Relaxed structures: Pa-3 MgSe2(110) on P-3m1 CaMg2N2(0001)

2 cells of MgSe2(110) on 11 of CaMg2N2(0001), with [1-10] along [5-4-10]; the film is strained by +3.7% and −2.8% in the plane and +0.0% along its normal. The learned potential PET-MAD placed the film on the substrate, for up to three pairs of terminations. DFT then relaxed up to 6 Å on each side of the interface, with the rest of the substrate held and the rest of the film rigid, and the same atoms of each slab alone.

The interface (33 Ca, 98 Mg, 66 N and 64 Se atoms), relaxed in r2SCAN+rVV10:
261
Lattice="-1.7616 9.1534 0 -12.331 -3.0511 0 0 0 50.4" pbc="T T F"
Mg -10.569 -2.032 7.231
Mg -12.331 1.019 7.231
Mg -8.808 1.019 7.231
Mg -5.285 1.019 7.231
Mg -1.761 1.019 7.231
Mg -10.569 4.07 7.231
Mg -7.046 4.07 7.231
Mg -3.523 4.07 7.231
Mg -8.808 7.121 7.231
Mg -5.285 7.121 7.231
Mg -1.761 7.121 7.231
N -12.33 -1.016 7.822
N -8.807 -1.016 7.822
N -5.284 -1.016 7.822
N -10.569 2.035 7.822
N -7.046 2.035 7.822
N -3.522 2.035 7.822
N -12.33 5.086 7.822
N -8.807 5.086 7.822
N -5.284 5.086 7.822
N -1.761 5.086 7.822
N -3.522 8.137 7.822
Ca -12.324 -3.047 9.424
Ca -10.563 0.004 9.424
Ca -7.04 0.004 9.424
Ca -3.517 0.004 9.424
Ca -12.324 3.055 9.424
Ca -8.801 3.055 9.424
Ca -5.278 3.055 9.424
Ca -1.755 3.055 9.424
Ca -10.563 6.106 9.424
Ca -7.04 6.106 9.424
Ca -3.517 6.106 9.424
N -10.569 -2.035 11.05
N -12.33 1.017 11.05
N -8.807 1.017 11.05
N -5.284 1.017 11.05
N -1.761 1.017 11.05
N -10.569 4.068 11.05
N -7.045 4.068 11.05
N -3.522 4.068 11.05
N -8.807 7.119 11.05
N -5.284 7.119 11.05
N -1.761 7.119 11.05
Mg -12.33 -1.017 11.595
Mg -8.807 -1.017 11.595
Mg -5.284 -1.017 11.595
Mg -10.569 2.034 11.595
Mg -7.046 2.034 11.595
Mg -3.522 2.034 11.595
Mg -12.33 5.085 11.595
Mg -8.807 5.085 11.595
Mg -5.284 5.085 11.595
Mg -1.761 5.085 11.595
Mg -3.523 8.136 11.595
Mg -10.569 -2.034 13.284
Mg -12.331 1.017 13.284
Mg -8.808 1.017 13.284
Mg -5.285 1.017 13.284
Mg -1.762 1.017 13.284
Mg -10.569 4.068 13.284
Mg -7.046 4.068 13.284
Mg -3.523 4.068 13.284
Mg -8.808 7.119 13.284
Mg -5.285 7.119 13.284
Mg -1.762 7.119 13.284
N -12.331 -1.017 13.842
N -8.808 -1.017 13.842
N -5.285 -1.017 13.842
N -10.569 2.034 13.842
N -7.046 2.034 13.842
N -3.523 2.034 13.842
N -12.331 5.085 13.842
N -8.808 5.085 13.842
N -5.285 5.085 13.842
N -1.762 5.085 13.842
N -3.523 8.136 13.842
Ca -10.569 0 15.459
Ca -7.046 0 15.459
Ca -3.523 0 15.459
Ca 0 0 15.459
Ca -12.331 3.051 15.459
Ca -8.808 3.051 15.459
Ca -5.285 3.051 15.459
Ca -1.762 3.051 15.459
Ca -10.569 6.102 15.459
Ca -7.046 6.102 15.459
Ca -3.523 6.102 15.459
N -10.569 -2.034 17.075
N -12.331 1.017 17.075
N -8.808 1.017 17.075
N -5.285 1.017 17.075
N -1.762 1.017 17.075
N -10.569 4.068 17.075
N -7.046 4.068 17.075
N -3.523 4.068 17.075
N -8.808 7.119 17.075
N -5.285 7.119 17.075
N -1.762 7.119 17.075
Mg -12.331 -1.017 17.634
Mg -8.808 -1.017 17.634
Mg -5.285 -1.017 17.634
Mg -10.569 2.034 17.634
Mg -7.046 2.034 17.634
Mg -3.523 2.034 17.634
Mg -12.331 5.085 17.634
Mg -8.808 5.085 17.634
Mg -5.285 5.085 17.634
Mg -1.762 5.085 17.634
Mg -3.523 8.136 17.634
Mg -12.3 0.998 19.327
Mg -5.276 1.015 19.322
Mg -1.768 1.016 19.302
Mg -7.035 4.066 19.318
Mg -3.531 4.06 19.322
Mg -5.288 7.119 19.304
Mg -1.77 7.124 19.328
Mg -10.568 -2.02 19.355
Mg -8.824 1.003 19.354
Mg -10.573 4.099 19.369
Mg -8.822 7.124 19.351
N -5.293 5.085 19.849
N -1.744 5.069 19.846
N -3.532 8.139 19.836
N -12.332 -1.022 19.876
N -8.813 -1.015 19.945
N -5.288 -1.013 19.87
N -7.054 2.032 19.893
N -3.524 2.029 19.86
N -10.562 2.051 19.927
N -12.329 5.098 19.913
N -8.806 5.088 19.913
Ca -12.443 2.999 21.44
Ca -1.746 3.035 21.436
Ca -7.058 6.091 21.442
Ca -3.449 -0.05 21.479
Ca -6.998 0.037 21.526
Ca -0.061 -0.004 21.465
Ca -8.728 3.047 21.468
Ca -5.298 3.027 21.526
Ca -3.535 6.076 21.46
Ca -10.581 6.275 21.645
Ca -10.552 0.041 21.681
N -1.828 7.033 22.8
N -5.039 0.914 22.93
N -1.742 0.965 22.979
N -3.549 4.01 22.964
N -7.107 4.193 22.988
N -8.776 7.25 23.025
N -10.787 -2.108 23.126
N -12.354 1.019 23.097
N -5.189 7.052 23.071
N -8.845 1.203 23.19
Mg -3.344 2.061 23.631
Mg -5.265 5.048 23.628
Mg -5.151 -1.262 23.726
Mg -12.65 4.942 23.717
Mg -1.839 5.062 23.686
Mg -3.454 8.087 23.702
Mg -10.687 2.082 23.836
N -10.698 4.199 23.843
Mg -8.77 5.284 23.829
Mg -12.555 -0.979 23.853
Mg -7.571 2.558 24.11
Mg -8.125 -0.504 24.184
Se -5.56 1.046 24.786
Se -10.16 -1.913 24.96
Mg -10.974 4.576 25.915
Se -2.524 5.666 26.204
Se -1.592 7.898 26.161
Se -7.48 6.335 26.319
Se -8.367 4.084 26.365
Mg -10.335 -0.047 26.803
Mg -3.904 1.531 26.809
Se -1.489 2.14 26.765
Mg -4.989 5.941 26.926
Se -7.881 0.46 27.053
Se -11.488 2.183 27.422
Se -5.331 3.492 27.688
Mg -0.696 0.07 28.352
Mg -1.561 4.325 28.383
Se -10.793 5.888 28.42
Mg -6.957 -1.596 28.478
Se -4.682 -0.107 28.632
Mg -7.775 2.695 28.566
Se -10.787 -1.689 28.707
Se -4.542 7.627 28.759
Se -10.231 2.317 29.466
Se -3.93 3.842 29.583
Se -7.527 5.326 29.821
Se -1.412 6.851 29.774
Se -7.735 -0.491 30.839
Se -1.541 1.063 30.767
Se -6.851 1.722 30.84
Se -0.68 3.288 30.759
Mg -11.292 4.458 30.78
Mg -10.368 -0.11 30.876
Mg -4.182 1.412 30.876
Mg -5.116 5.959 30.89
Se -8.826 5.088 31.799
Se -2.661 6.613 31.799
Se -10.59 -2.542 32.119
Se -4.425 -1.016 32.119
Mg -6.846 -1.652 33.093
Mg -0.68 -0.127 33.093
Se -9.928 1.366 33.099
Mg -7.726 2.927 33.095
Se -3.763 2.892 33.099
Se -11.688 2.96 33.096
Se -5.523 4.485 33.096
Mg -1.561 4.452 33.095
Se -9.264 -2.289 34.077
Se -3.098 -0.764 34.077
Se -6.622 0.763 34.391
Se -0.456 2.288 34.391
Mg -10.368 -0.126 35.376
Mg -4.203 1.4 35.376
Se -8.614 4.103 35.371
Mg -11.25 4.448 35.374
Se -2.449 5.628 35.371
Mg -5.085 5.973 35.374
Se -7.722 6.32 35.371
Se -1.556 7.846 35.371
Se -7.946 0.511 36.351
Se -1.78 2.037 36.351
Se -11.471 2.035 36.671
Se -5.306 3.561 36.671
Mg -6.846 -1.65 37.647
Se -10.807 -1.617 37.648
Se -4.642 -0.091 37.648
Mg -0.68 -0.125 37.647
Mg -7.727 2.925 37.646
Mg -1.561 4.45 37.646
Se -10.809 5.943 37.652
Se -4.644 7.469 37.652
Se -10.168 2.292 38.656
Se -4.002 3.817 38.656
Se -7.539 5.327 38.877
Se -1.373 6.853 38.877
Se -7.727 -0.446 39.834
Se -1.561 1.079 39.834
Se -12.934 0.204 39.877
Se -6.769 1.73 39.877
Mg -11.366 4.42 39.989
Mg -5.201 5.945 39.989
Mg -10.33 -0.076 40.058
Mg -4.164 1.45 40.058
Se -8.917 5.195 40.849
Se -2.752 6.721 40.849
Se -10.495 -2.468 41.425
Se -4.329 -0.943 41.425
Mg -7.862 3.042 41.805
Mg -1.696 4.567 41.805
Mg -6.864 -1.654 41.942
Mg -0.698 -0.129 41.942
Se -11.813 2.904 42.221
Se -5.647 4.43 42.221
Se -9.914 1.445 42.279
Se -3.748 2.971 42.279
Se -10.731 6.812 43.268
Se -4.566 8.338 43.268

The strained slab of Pa-3 MgSe2(110) alone (32 Mg and 64 Se atoms), relaxed in r2SCAN+rVV10:
96
Lattice="-1.7616 9.1534 0 -12.331 -3.0511 0 0 0 32" pbc="T T F"
Se -12.495 -0.847 6.975
Se -6.33 0.679 6.975
Se -8.712 4.116 7.93
Se -2.546 5.642 7.93
Se -7.717 6.32 7.857
Se -1.552 7.846 7.856
Mg -10.437 -0.158 8.349
Mg -4.271 1.367 8.348
Mg -11.319 4.389 8.412
Mg -5.154 5.915 8.412
Se -7.851 0.467 8.814
Se -1.685 1.992 8.814
Se -11.523 1.971 9.354
Se -5.357 3.496 9.354
Mg -6.798 -1.675 10.144
Mg -0.633 -0.15 10.143
Mg -7.858 2.922 10.173
Mg -1.693 4.448 10.173
Se -10.785 5.99 10.368
Se -4.619 7.515 10.368
Se -10.815 -1.62 10.461
Se -4.649 -0.094 10.46
Se -10.185 2.29 11.303
Se -4.02 3.816 11.302
Se -7.533 5.33 11.567
Se -1.367 6.855 11.567
Se -7.725 -0.478 12.531
Se -1.559 1.047 12.531
Se -6.881 1.754 12.523
Se -0.716 3.28 12.523
Mg -10.374 -0.106 12.645
Mg -4.209 1.419 12.645
Mg -11.278 4.445 12.6
Mg -5.113 5.97 12.6
Se -8.832 5.091 13.548
Se -2.666 6.616 13.548
Se -10.596 -2.539 13.868
Se -4.43 -1.013 13.868
Mg -6.851 -1.649 14.842
Mg -0.686 -0.124 14.842
Se -9.934 1.369 14.849
Mg -7.732 2.93 14.844
Se -3.768 2.895 14.849
Se -11.694 2.963 14.845
Se -5.528 4.488 14.845
Mg -1.566 4.455 14.844
Se -9.269 -2.286 15.827
Se -3.103 -0.761 15.827
Se -6.627 0.766 16.14
Se -0.462 2.291 16.14
Mg -10.374 -0.123 17.125
Mg -4.208 1.403 17.125
Se -8.62 4.106 17.121
Mg -11.256 4.451 17.123
Se -2.455 5.631 17.121
Mg -5.09 5.976 17.123
Se -7.727 6.323 17.12
Se -1.562 7.849 17.12
Se -7.951 0.514 18.101
Se -1.786 2.04 18.101
Se -11.476 2.038 18.421
Se -5.311 3.563 18.421
Se -10.813 -1.614 19.398
Mg -6.851 -1.647 19.397
Se -4.647 -0.088 19.398
Mg -0.686 -0.122 19.397
Mg -7.732 2.928 19.395
Mg -1.567 4.453 19.395
Se -10.815 5.946 19.401
Se -4.649 7.472 19.401
Se -10.173 2.295 20.406
Se -4.008 3.82 20.406
Se -7.544 5.33 20.626
Se -1.379 6.856 20.626
Se -7.732 -0.443 21.583
Se -12.94 0.207 21.627
Se -1.567 1.083 21.583
Se -6.774 1.733 21.627
Mg -11.372 4.423 21.738
Mg -5.206 5.948 21.738
Mg -10.335 -0.073 21.807
Mg -4.17 1.453 21.807
Se -8.923 5.198 22.599
Se -2.757 6.724 22.599
Se -10.5 -2.465 23.175
Se -4.335 -0.94 23.175
Mg -7.867 3.045 23.554
Mg -1.702 4.57 23.554
Mg -6.869 -1.651 23.691
Mg -0.704 -0.126 23.691
Se -9.919 1.448 24.029
Se -11.818 2.907 23.971
Se -3.754 2.974 24.029
Se -5.653 4.433 23.971
Se -10.736 6.815 25.018
Se -4.571 8.341 25.018
